Relaxed crystal structures

Sc3Bi (Pm-3m), relaxed in r2SCAN+rVV10:
{"group": "Pm-3m", "cell": {"a": 4.556}, "sites": [["Bi", "1a", 0, 0, 0], ["Sc", "3c", 0, 0.5, 0.5]]}

Sc4CuBi2 (P-4m2), relaxed in r2SCAN+rVV10:
{"group": "P-4m2", "cell": {"a": 4.397, "c": 8.118}, "sites": [["Sc", "1a", 0, 0, 0], ["Sc", "1b", 0.5, 0.5, 0], ["Sc", "2g", 0, 0.5, 0.3226], ["Bi", "2g", 0, 0.5, 0.7251], ["Cu", "1d", 0, 0, 0.5]]}

Sc6Ni3Bi4 (P-4m2), relaxed in r2SCAN+rVV10:
{"group": "P-4m2", "cell": {"a": 4.375, "c": 14.201}, "sites": [["Sc", "1a", 0, 0, 0], ["Sc", "1b", 0.5, 0.5, 0], ["Sc", "2g", 0, 0.5, 0.1813], ["Sc", "2g", 0, 0.5, 0.6131], ["Bi", "2g", 0, 0.5, 0.8368], ["Bi", "2g", 0, 0.5, 0.3946], ["Ni", "2e", 0, 0, 0.2837], ["Ni", "1c", 0.5, 0.5, 0.5]]}

Sc6GaBi (P4/mmm), relaxed in r2SCAN+rVV10:
{"group": "P4/mmm", "cell": {"a": 4.466, "c": 8.965}, "sites": [["Bi", "1a", 0, 0, 0], ["Ga", "1b", 0, 0, 0.5], ["Sc", "1c", 0.5, 0.5, 0], ["Sc", "1d", 0.5, 0.5, 0.5], ["Sc", "4i", 0, 0.5, 0.2643]]}

ScZr2Bi (P4/mmm), relaxed in r2SCAN+rVV10:
{"group": "P4/mmm", "cell": {"a": 4.298, "c": 4.909}, "sites": [["Bi", "1a", 0, 0, 0], ["Sc", "1c", 0.5, 0.5, 0], ["Zr", "2e", 0, 0.5, 0.5]]}

ScZr8Bi (Cmmm), relaxed in r2SCAN+rVV10:
{"group": "Cmmm", "cell": {"a": 4.435, "b": 23.723, "c": 4.404}, "sites": [["Bi", "2a", 0, 0, 0], ["Sc", "2c", 0.5, 0, 0.5], ["Zr", "4i", 0, 0.2005, 0], ["Zr", "4i", 0, 0.3949, 0], ["Zr", "4j", 0, 0.1044, 0.5], ["Zr", "4j", 0, 0.2973, 0.5]]}

Sc5Ni2Bi (P4/mmm), relaxed in r2SCAN+rVV10:
{"group": "P4/mmm", "cell": {"a": 4.407, "c": 8.132}, "sites": [["Bi", "1a", 0, 0, 0], ["Sc", "1c", 0.5, 0.5, 0], ["Sc", "4i", 0, 0.5, 0.3087], ["Ni", "1b", 0, 0, 0.5], ["Ni", "1d", 0.5, 0.5, 0.5]]}

Sc5Cu2Bi (P4/mmm), relaxed in r2SCAN:
{"group": "P4/mmm", "cell": {"a": 4.467, "c": 8.247}, "sites": [["Bi", "1a", 0, 0, 0], ["Sc", "1c", 0.5, 0.5, 0], ["Sc", "4i", 0, 0.5, 0.3], ["Cu", "1b", 0, 0, 0.5], ["Cu", "1d", 0.5, 0.5, 0.5]]}

Sc5Co2Bi (P4/mmm), relaxed in r2SCAN:
{"group": "P4/mmm", "cell": {"a": 4.403, "c": 8.245}, "sites": [["Bi", "1a", 0, 0, 0], ["Sc", "1c", 0.5, 0.5, 0], ["Sc", "4i", 0, 0.5, 0.3125], ["Co", "1b", 0, 0, 0.5], ["Co", "1d", 0.5, 0.5, 0.5]]}

Sc5Co2Bi (P4/mmm), relaxed in r2SCAN+rVV10:
{"group": "P4/mmm", "cell": {"a": 4.386, "c": 8.202}, "sites": [["Bi", "1a", 0, 0, 0], ["Sc", "1c", 0.5, 0.5, 0], ["Sc", "4i", 0, 0.5, 0.3118], ["Co", "1b", 0, 0, 0.5], ["Co", "1d", 0.5, 0.5, 0.5]]}

Sc5Fe2Bi (P4/mmm), relaxed in r2SCAN:
{"group": "P4/mmm", "cell": {"a": 4.418, "c": 8.104}, "sites": [["Bi", "1a", 0, 0, 0], ["Sc", "1c", 0.5, 0.5, 0], ["Sc", "4i", 0, 0.5, 0.3145], ["Fe", "1b", 0, 0, 0.5], ["Fe", "1d", 0.5, 0.5, 0.5]]}

Sc5Co2Bi (P4/mmm), relaxed in r2SCAN+rVV10:
{"group": "P4/mmm", "cell": {"a": 4.421, "c": 16.095}, "sites": [["Sc", "2f", 0, 0.5, 0], ["Bi", "2g", 0, 0, 0.1476], ["Sc", "2h", 0.5, 0.5, 0.148], ["Sc", "4i", 0, 0.5, 0.3074], ["Co", "2g", 0, 0, 0.4013], ["Co", "2h", 0.5, 0.5, 0.3979], ["Sc", "2e", 0, 0.5, 0.5]]}

SrSc6Bi3 (P4mm), relaxed in r2SCAN:
{"group": "P4mm", "cell": {"a": 4.354, "c": 14.955}, "sites": [["Sc", "2c", 0.5, 0, 0], ["Bi", "1a", 0, 0, 0.1418], ["Sr", "1b", 0.5, 0.5, 0.2371], ["Sc", "2c", 0.5, 0, 0.472], ["Bi", "1a", 0, 0, 0.62], ["Sc", "1b", 0.5, 0.5, 0.6479], ["Sc", "1a", 0, 0, 0.8197], ["Bi", "1b", 0.5, 0.5, 0.8506]]}

CaSc6Bi3 (P4mm), relaxed in r2SCAN:
{"group": "P4mm", "cell": {"a": 4.326, "c": 14.398}, "sites": [["Sc", "2c", 0.5, 0, 0], ["Bi", "1a", 0, 0, 0.1511], ["Ca", "1b", 0.5, 0.5, 0.2241], ["Sc", "2c", 0.5, 0, 0.4476], ["Bi", "1a", 0, 0, 0.603], ["Sc", "1b", 0.5, 0.5, 0.6353], ["Sc", "1a", 0, 0, 0.8108], ["Bi", "1b", 0.5, 0.5, 0.8447]]}

NaSc6Bi3 (P4mm), relaxed in r2SCAN+rVV10:
{"group": "P4mm", "cell": {"a": 4.395, "c": 12.585}, "sites": [["Sc", "2c", 0.5, 0, 0], ["Bi", "1a", 0, 0, 0.1948], ["Na", "1b", 0.5, 0.5, 0.1901], ["Sc", "2c", 0.5, 0, 0.3796], ["Bi", "1a", 0, 0, 0.5538], ["Sc", "1b", 0.5, 0.5, 0.5854], ["Sc", "1a", 0, 0, 0.7921], ["Bi", "1b", 0.5, 0.5, 0.8232]]}

NaSc26Bi13 (I4/mmm), relaxed in r2SCAN+rVV10:
{"group": "I4/mmm", "cell": {"a": 4.305, "c": 104.851}, "sites": [["Bi", "2a", 0, 0, 0], ["Na", "2b", 0, 0, 0.5], ["Sc", "8g", 0, 0.5, 0.0232], ["Sc", "8g", 0, 0.5, 0.0986], ["Sc", "8g", 0, 0.5, 0.1743], ["Sc", "4d", 0, 0.5, 0.25], ["Bi", "4e", 0, 0, 0.0443], ["Sc", "4e", 0, 0, 0.4514], ["Sc", "4e", 0, 0, 0.0729], ["Bi", "4e", 0, 0, 0.4229], ["Bi", "4e", 0, 0, 0.1201], ["Sc", "4e", 0, 0, 0.3758], ["Sc", "4e", 0, 0, 0.1487], ["Bi", "4e", 0, 0, 0.3472], ["Bi", "4e", 0, 0, 0.1958], ["Sc", "4e", 0, 0, 0.3001], ["Sc", "4e", 0, 0, 0.2244], ["Bi", "4e", 0, 0, 0.2715]]}

LaSc26Bi13 (P4mm), relaxed in r2SCAN+rVV10:
{"group": "P4mm", "cell": {"a": 4.285, "c": 54.295}, "sites": [["Sc", "2c", 0.5, 0, 0], ["Bi", "1a", 0, 0, 0.082], ["La", "1b", 0.5, 0.5, 0.0571], ["Sc", "2c", 0.5, 0, 0.1214], ["Bi", "1a", 0, 0, 0.1628], ["Sc", "1b", 0.5, 0.5, 0.1713], ["Sc", "1a", 0, 0, 0.218], ["Bi", "1b", 0.5, 0.5, 0.2262], ["Sc", "2c", 0.5, 0, 0.2677], ["Bi", "1a", 0, 0, 0.3094], ["Sc", "1b", 0.5, 0.5, 0.3175], ["Sc", "1a", 0, 0, 0.3645], ["Bi", "1b", 0.5, 0.5, 0.3726], ["Sc", "2c", 0.5, 0, 0.4142], ["Bi", "1a", 0, 0, 0.4558], ["Sc", "1b", 0.5, 0.5, 0.464], ["Sc", "1a", 0, 0, 0.511], ["Bi", "1b", 0.5, 0.5, 0.5191], ["Sc", "2c", 0.5, 0, 0.5607], ["Bi", "1a", 0, 0, 0.6024], ["Sc", "1b", 0.5, 0.5, 0.6105], ["Sc", "1a", 0, 0, 0.6575], ["Bi", "1b", 0.5, 0.5, 0.6656], ["Sc", "2c", 0.5, 0, 0.7072], ["Bi", "1a", 0, 0, 0.7488], ["Sc", "1b", 0.5, 0.5, 0.7569], ["Sc", "1a", 0, 0, 0.804], ["Bi", "1b", 0.5, 0.5, 0.8121], ["Sc", "2c", 0.5, 0, 0.8537], ["Bi", "1a", 0, 0, 0.8954], ["Sc", "1b", 0.5, 0.5, 0.9035], ["Sc", "1a", 0, 0, 0.9505], ["Bi", "1b", 0.5, 0.5, 0.9586]]}

LaSc26Bi13 (Amm2), relaxed in r2SCAN+rVV10:
{"group": "Amm2", "cell": {"a": 4.325, "b": 4.316, "c": 106.85}, "sites": [["Sc", "2b", 0.5, 0, 0], ["Sc", "2a", 0, 0, 0.4998], ["Sc", "2b", 0.5, 0, 0.1057], ["Sc", "2a", 0, 0, 0.6057], ["Sc", "2b", 0.5, 0, 0.1799], ["Sc", "2a", 0, 0, 0.6799], ["Sc", "2b", 0.5, 0, 0.254], ["Sc", "2a", 0, 0, 0.754], ["Sc", "2b", 0.5, 0, 0.3281], ["Sc", "2a", 0, 0, 0.8282], ["Sc", "2b", 0.5, 0, 0.4023], ["Sc", "2a", 0, 0, 0.9023], ["Sc", "2b", 0.5, 0, 0.4768], ["Sc", "2a", 0, 0, 0.9769], ["Bi", "2a", 0, 0, 0.0214], ["Sc", "2b", 0.5, 0, 0.5257], ["La", "2a", 0, 0, 0.053], ["Bi", "2b", 0.5, 0, 0.5531], ["Sc", "2b", 0.5, 0, 0.5806], ["Bi", "2a", 0, 0, 0.0846], ["Bi", "2b", 0.5, 0, 0.6268], ["Sc", "2a", 0, 0, 0.1308], ["Sc", "2b", 0.5, 0, 0.6548], ["Bi", "2a", 0, 0, 0.1588], ["Bi", "2b", 0.5, 0, 0.7009], ["Sc", "2a", 0, 0, 0.2049], ["Sc", "2b", 0.5, 0, 0.729], ["Bi", "2a", 0, 0, 0.2329], ["Bi", "2b", 0.5, 0, 0.7751], ["Sc", "2a", 0, 0, 0.2791], ["Sc", "2b", 0.5, 0, 0.8031], ["Bi", "2a", 0, 0, 0.3071], ["Bi", "2b", 0.5, 0, 0.8492], ["Sc", "2a", 0, 0, 0.3532], ["Sc", "2b", 0.5, 0, 0.8772], ["Bi", "2a", 0, 0, 0.3812], ["Bi", "2b", 0.5, 0, 0.9233], ["Sc", "2a", 0, 0, 0.4274], ["Sc", "2b", 0.5, 0, 0.9512], ["Bi", "2a", 0, 0, 0.4555]]}

LaSc26Bi13 (P4mm), relaxed in r2SCAN+rVV10:
{"group": "P4mm", "cell": {"a": 4.309, "c": 53.215}, "sites": [["Sc", "2c", 0.5, 0, 0], ["Bi", "1a", 0, 0, 0.0461], ["Sc", "1b", 0.5, 0.5, 0.0464], ["Sc", "2c", 0.5, 0, 0.0921], ["Bi", "1a", 0, 0, 0.1337], ["La", "1b", 0.5, 0.5, 0.1525], ["Sc", "1a", 0, 0, 0.2008], ["Bi", "1b", 0.5, 0.5, 0.2131], ["Sc", "2c", 0.5, 0, 0.2544], ["Bi", "1a", 0, 0, 0.2966], ["Sc", "1b", 0.5, 0.5, 0.3048], ["Sc", "1a", 0, 0, 0.3529], ["Bi", "1b", 0.5, 0.5, 0.361], ["Sc", "2c", 0.5, 0, 0.4033], ["Bi", "1a", 0, 0, 0.4457], ["Sc", "1b", 0.5, 0.5, 0.4538], ["Sc", "1a", 0, 0, 0.502], ["Bi", "1b", 0.5, 0.5, 0.5101], ["Sc", "2c", 0.5, 0, 0.5524], ["Bi", "1a", 0, 0, 0.5948], ["Sc", "1b", 0.5, 0.5, 0.6029], ["Sc", "1a", 0, 0, 0.651], ["Bi", "1b", 0.5, 0.5, 0.6591], ["Sc", "2c", 0.5, 0, 0.7015], ["Bi", "1a", 0, 0, 0.7439], ["Sc", "1b", 0.5, 0.5, 0.752], ["Sc", "1a", 0, 0, 0.8001], ["Bi", "1b", 0.5, 0.5, 0.8082], ["Sc", "2c", 0.5, 0, 0.8506], ["Bi", "1a", 0, 0, 0.8929], ["Sc", "1b", 0.5, 0.5, 0.901], ["Sc", "1a", 0, 0, 0.9491], ["Bi", "1b", 0.5, 0.5, 0.9572]]}
